Relaxed structures from a DFT study of TaN (P-6m2); WC-type structure, under a constant hydrostatic tension of 2 GPa, in tension along [2-1-10]

They can include metastable forms, forms that only their symmetry keeps from distorting, and reference structures, such as a clean host or a free molecule. Many lattices were held, and may come from another functional.

The crystal (TaN), relaxed in r2SCAN with its tensile strain held at 1% and its other strains free, under a hydrostatic tension of 2 GPa:
{"group": "Amm2", "cell": {"a": 2.886, "b": 2.971, "c": 5.081}, "sites": [["N", "2b", 0.5, 0, 0.6666], ["Ta", "2a", 0, 0, 0.0001]]}

The crystal (TaN), relaxed in r2SCAN with its tensile strain held at 2.5% and its other strains free, under a hydrostatic tension of 2 GPa:
{"group": "Amm2", "cell": {"a": 2.881, "b": 3.015, "c": 5.06}, "sites": [["N", "2b", 0.5, 0, 0.6664], ["Ta", "2a", 0, 0, 0.0002]]}

The crystal (TaN), relaxed in r2SCAN with its tensile strain held at 5% and its other strains free, under a hydrostatic tension of 2 GPa:
{"group": "Amm2", "cell": {"a": 2.873, "b": 3.089, "c": 5.031}, "sites": [["N", "2b", 0.5, 0, 0.6663], ["Ta", "2a", 0, 0, 0.0004]]}

The crystal (TaN), relaxed in r2SCAN with its tensile strain held at 7.5% and its other strains free, under a hydrostatic tension of 2 GPa:
{"group": "Amm2", "cell": {"a": 2.866, "b": 3.162, "c": 4.999}, "sites": [["N", "2b", 0.5, 0, 0.666], ["Ta", "2a", 0, 0, 0.0007]]}

The crystal (TaN), relaxed in r2SCAN with its tensile strain held at 10% and its other strains free, under a hydrostatic tension of 2 GPa:
{"group": "Amm2", "cell": {"a": 2.859, "b": 3.236, "c": 4.965}, "sites": [["N", "2b", 0.5, 0, 0.6656], ["Ta", "2a", 0, 0, 0.001]]}

The crystal (TaN), relaxed in r2SCAN with its tensile strain held at 12.5% and its other strains free, under a hydrostatic tension of 2 GPa:
{"group": "Amm2", "cell": {"a": 2.853, "b": 3.309, "c": 4.937}, "sites": [["N", "2b", 0.5, 0, 0.6655], ["Ta", "2a", 0, 0, 0.0012]]}

The crystal (TaN), relaxed in r2SCAN with its tensile strain held at 15% and its other strains free, under a hydrostatic tension of 2 GPa:
{"group": "Amm2", "cell": {"a": 2.848, "b": 3.383, "c": 4.899}, "sites": [["N", "2b", 0.5, 0, 0.3349], ["Ta", "2a", 0, 0, 0.9984]]}

The crystal (TaN), relaxed in r2SCAN with its tensile strain held at 17.5% and its other strains free, under a hydrostatic tension of 2 GPa:
{"group": "Amm2", "cell": {"a": 2.843, "b": 3.456, "c": 4.863}, "sites": [["N", "2b", 0.5, 0, 0.3354], ["Ta", "2a", 0, 0, 0.9979]]}

The crystal (TaN), relaxed in r2SCAN with its tensile strain held at 20% and its other strains free, under a hydrostatic tension of 2 GPa:
{"group": "Amm2", "cell": {"a": 2.838, "b": 3.53, "c": 4.828}, "sites": [["N", "2b", 0.5, 0, 0.3359], ["Ta", "2a", 0, 0, 0.9974]]}

The crystal (TaN), relaxed in r2SCAN with its tensile strain held at 22.5% and its other strains free, under a hydrostatic tension of 2 GPa:
{"group": "Amm2", "cell": {"a": 2.833, "b": 3.604, "c": 4.786}, "sites": [["N", "2b", 0.5, 0, 0.3366], ["Ta", "2a", 0, 0, 0.9968]]}

The crystal (TaN), relaxed in r2SCAN with its tensile strain held at 27.5% and its other strains free, under a hydrostatic tension of 2 GPa:
{"group": "Amm2", "cell": {"a": 2.821, "b": 3.751, "c": 4.682}, "sites": [["N", "2b", 0.5, 0, 0.6605], ["Ta", "2a", 0, 0, 0.0062]]}

The crystal (TaN), relaxed in r2SCAN with its tensile strain held at 30% and its other strains free, under a hydrostatic tension of 2 GPa:
{"group": "Amm2", "cell": {"a": 2.804, "b": 3.824, "c": 4.551}, "sites": [["N", "2b", 0.5, 0, 0.6536], ["Ta", "2a", 0, 0, 0.0131]]}

The crystal (TaN), relaxed in r2SCAN with its tensile strain held at 25% and its other strains free, under a hydrostatic tension of 2 GPa:
{"group": "Amm2", "cell": {"a": 2.826, "b": 3.677, "c": 4.732}, "sites": [["N", "2b", 0.5, 0, 0.6618], ["Ta", "2a", 0, 0, 0.0049]]}

The crystal (TaN), relaxed in PBEsol with its tensile strain held at 1% and its other strains free, under a hydrostatic tension of 2 GPa:
{"group": "Amm2", "cell": {"a": 2.873, "b": 2.96, "c": 5.061}, "sites": [["N", "2b", 0.5, 0, 0.6665], ["Ta", "2a", 0, 0, 0.0002]]}

The crystal (TaN), relaxed in PBEsol with its tensile strain held at 2.5% and its other strains free, under a hydrostatic tension of 2 GPa:
{"group": "Amm2", "cell": {"a": 2.868, "b": 3.004, "c": 5.041}, "sites": [["N", "2b", 0.5, 0, 0.6663], ["Ta", "2a", 0, 0, 0.0004]]}

The crystal (TaN), relaxed in PBEsol with its tensile strain held at 5% and its other strains free, under a hydrostatic tension of 2 GPa:
{"group": "Amm2", "cell": {"a": 2.859, "b": 3.077, "c": 5.008}, "sites": [["N", "2b", 0.5, 0, 0.3342], ["Ta", "2a", 0, 0, 0.9991]]}

The crystal (TaN), relaxed in PBEsol with its tensile strain held at 7.5% and its other strains free, under a hydrostatic tension of 2 GPa:
{"group": "Amm2", "cell": {"a": 2.85, "b": 3.151, "c": 4.978}, "sites": [["N", "2b", 0.5, 0, 0.6653], ["Ta", "2a", 0, 0, 0.0014]]}

The crystal (TaN), relaxed in PBEsol with its tensile strain held at 10% and its other strains free, under a hydrostatic tension of 2 GPa:
{"group": "Amm2", "cell": {"a": 2.842, "b": 3.224, "c": 4.942}, "sites": [["N", "2b", 0.5, 0, 0.6647], ["Ta", "2a", 0, 0, 0.002]]}

The crystal (TaN), relaxed in PBEsol with its tensile strain held at 12.5% and its other strains free, under a hydrostatic tension of 2 GPa:
{"group": "Amm2", "cell": {"a": 2.835, "b": 3.297, "c": 4.909}, "sites": [["N", "2b", 0.5, 0, 0.6644], ["Ta", "2a", 0, 0, 0.0023]]}

The crystal (TaN), relaxed in PBEsol with its tensile strain held at 15% and its other strains free, under a hydrostatic tension of 2 GPa:
{"group": "Amm2", "cell": {"a": 2.829, "b": 3.37, "c": 4.869}, "sites": [["N", "2b", 0.5, 0, 0.6637], ["Ta", "2a", 0, 0, 0.003]]}

The crystal (TaN), relaxed in PBEsol with its tensile strain held at 17.5% and its other strains free, under a hydrostatic tension of 2 GPa:
{"group": "Amm2", "cell": {"a": 2.823, "b": 3.444, "c": 4.835}, "sites": [["N", "2b", 0.5, 0, 0.6631], ["Ta", "2a", 0, 0, 0.0036]]}

The crystal (TaN), relaxed in PBEsol with its tensile strain held at 20% and its other strains free, under a hydrostatic tension of 2 GPa:
{"group": "Amm2", "cell": {"a": 2.817, "b": 3.517, "c": 4.795}, "sites": [["N", "2b", 0.5, 0, 0.6624], ["Ta", "2a", 0, 0, 0.0043]]}

The crystal (TaN), relaxed in PBEsol with its tensile strain held at 22.5% and its other strains free, under a hydrostatic tension of 2 GPa:
{"group": "Amm2", "cell": {"a": 2.811, "b": 3.59, "c": 4.748}, "sites": [["N", "2b", 0.5, 0, 0.3388], ["Ta", "2a", 0, 0, 0.9946]]}

The crystal (TaN), relaxed in PBEsol with its tensile strain held at 27.5% and its other strains free, under a hydrostatic tension of 2 GPa:
{"group": "Amm2", "cell": {"a": 2.795, "b": 3.737, "c": 4.625}, "sites": [["N", "2b", 0.5, 0, 0.343], ["Ta", "2a", 0, 0, 0.9903]]}

The crystal (TaN), relaxed in PBEsol with its tensile strain held at 25% and its other strains free, under a hydrostatic tension of 2 GPa:
{"group": "Amm2", "cell": {"a": 2.802, "b": 3.663, "c": 4.686}, "sites": [["N", "2b", 0.5, 0, 0.659], ["Ta", "2a", 0, 0, 0.0077]]}

The crystal (TaN), relaxed in RPBE with its tensile strain held at 1% and its other strains free, under a hydrostatic tension of 2 GPa:
{"group": "Amm2", "cell": {"a": 2.915, "b": 3.0, "c": 5.13}, "sites": [["N", "2b", 0.5, 0, 0.3334], ["Ta", "2a", 0, 0, 0.9999]]}

The crystal (TaN), relaxed in RPBE with its tensile strain held at 2.5% and its other strains free, under a hydrostatic tension of 2 GPa:
{"group": "Amm2", "cell": {"a": 2.91, "b": 3.045, "c": 5.11}, "sites": [["N", "2b", 0.5, 0, 0.6665], ["Ta", "2a", 0, 0, 0.0002]]}

The crystal (TaN), relaxed in RPBE with its tensile strain held at 5% and its other strains free, under a hydrostatic tension of 2 GPa:
{"group": "Amm2", "cell": {"a": 2.902, "b": 3.119, "c": 5.08}, "sites": [["N", "2b", 0.5, 0, 0.6664], ["Ta", "2a", 0, 0, 0.0003]]}

The crystal (TaN), relaxed in RPBE with its tensile strain held at 7.5% and its other strains free, under a hydrostatic tension of 2 GPa:
{"group": "Amm2", "cell": {"a": 2.895, "b": 3.193, "c": 5.047}, "sites": [["N", "2b", 0.5, 0, 0.6661], ["Ta", "2a", 0, 0, 0.0006]]}

The crystal (TaN), relaxed in RPBE with its tensile strain held at 10% and its other strains free, under a hydrostatic tension of 2 GPa:
{"group": "Amm2", "cell": {"a": 2.888, "b": 3.268, "c": 5.014}, "sites": [["N", "2b", 0.5, 0, 0.6657], ["Ta", "2a", 0, 0, 0.001]]}

The crystal (TaN), relaxed in RPBE with its tensile strain held at 12.5% and its other strains free, under a hydrostatic tension of 2 GPa:
{"group": "Amm2", "cell": {"a": 2.883, "b": 3.342, "c": 4.985}, "sites": [["N", "2b", 0.5, 0, 0.6656], ["Ta", "2a", 0, 0, 0.0011]]}

The crystal (TaN), relaxed in RPBE with its tensile strain held at 15% and its other strains free, under a hydrostatic tension of 2 GPa:
{"group": "Amm2", "cell": {"a": 2.877, "b": 3.416, "c": 4.947}, "sites": [["N", "2b", 0.5, 0, 0.6653], ["Ta", "2a", 0, 0, 0.0014]]}

The crystal (TaN), relaxed in RPBE with its tensile strain held at 17.5% and its other strains free, under a hydrostatic tension of 2 GPa:
{"group": "Amm2", "cell": {"a": 2.873, "b": 3.49, "c": 4.912}, "sites": [["N", "2b", 0.5, 0, 0.6648], ["Ta", "2a", 0, 0, 0.0019]]}

The crystal (TaN), relaxed in RPBE with its tensile strain held at 20% and its other strains free, under a hydrostatic tension of 2 GPa:
{"group": "Amm2", "cell": {"a": 2.868, "b": 3.565, "c": 4.877}, "sites": [["N", "2b", 0.5, 0, 0.6644], ["Ta", "2a", 0, 0, 0.0023]]}

The crystal (TaN), relaxed in RPBE with its tensile strain held at 22.5% and its other strains free, under a hydrostatic tension of 2 GPa:
{"group": "Amm2", "cell": {"a": 2.864, "b": 3.639, "c": 4.837}, "sites": [["N", "2b", 0.5, 0, 0.6639], ["Ta", "2a", 0, 0, 0.0028]]}

The crystal (TaN), relaxed in RPBE with its tensile strain held at 27.5% and its other strains free, under a hydrostatic tension of 2 GPa:
{"group": "Amm2", "cell": {"a": 2.852, "b": 3.787, "c": 4.738}, "sites": [["N", "2b", 0.5, 0, 0.3386], ["Ta", "2a", 0, 0, 0.9947]]}

The crystal (TaN), relaxed in RPBE with its tensile strain held at 30% and its other strains free, under a hydrostatic tension of 2 GPa:
{"group": "Amm2", "cell": {"a": 2.842, "b": 3.862, "c": 4.647}, "sites": [["N", "2b", 0.5, 0, 0.3426], ["Ta", "2a", 0, 0, 0.9907]]}

The crystal (TaN), relaxed in RPBE with its tensile strain held at 25% and its other strains free, under a hydrostatic tension of 2 GPa:
{"group": "Amm2", "cell": {"a": 2.857, "b": 3.713, "c": 4.786}, "sites": [["N", "2b", 0.5, 0, 0.3376], ["Ta", "2a", 0, 0, 0.9958]]}
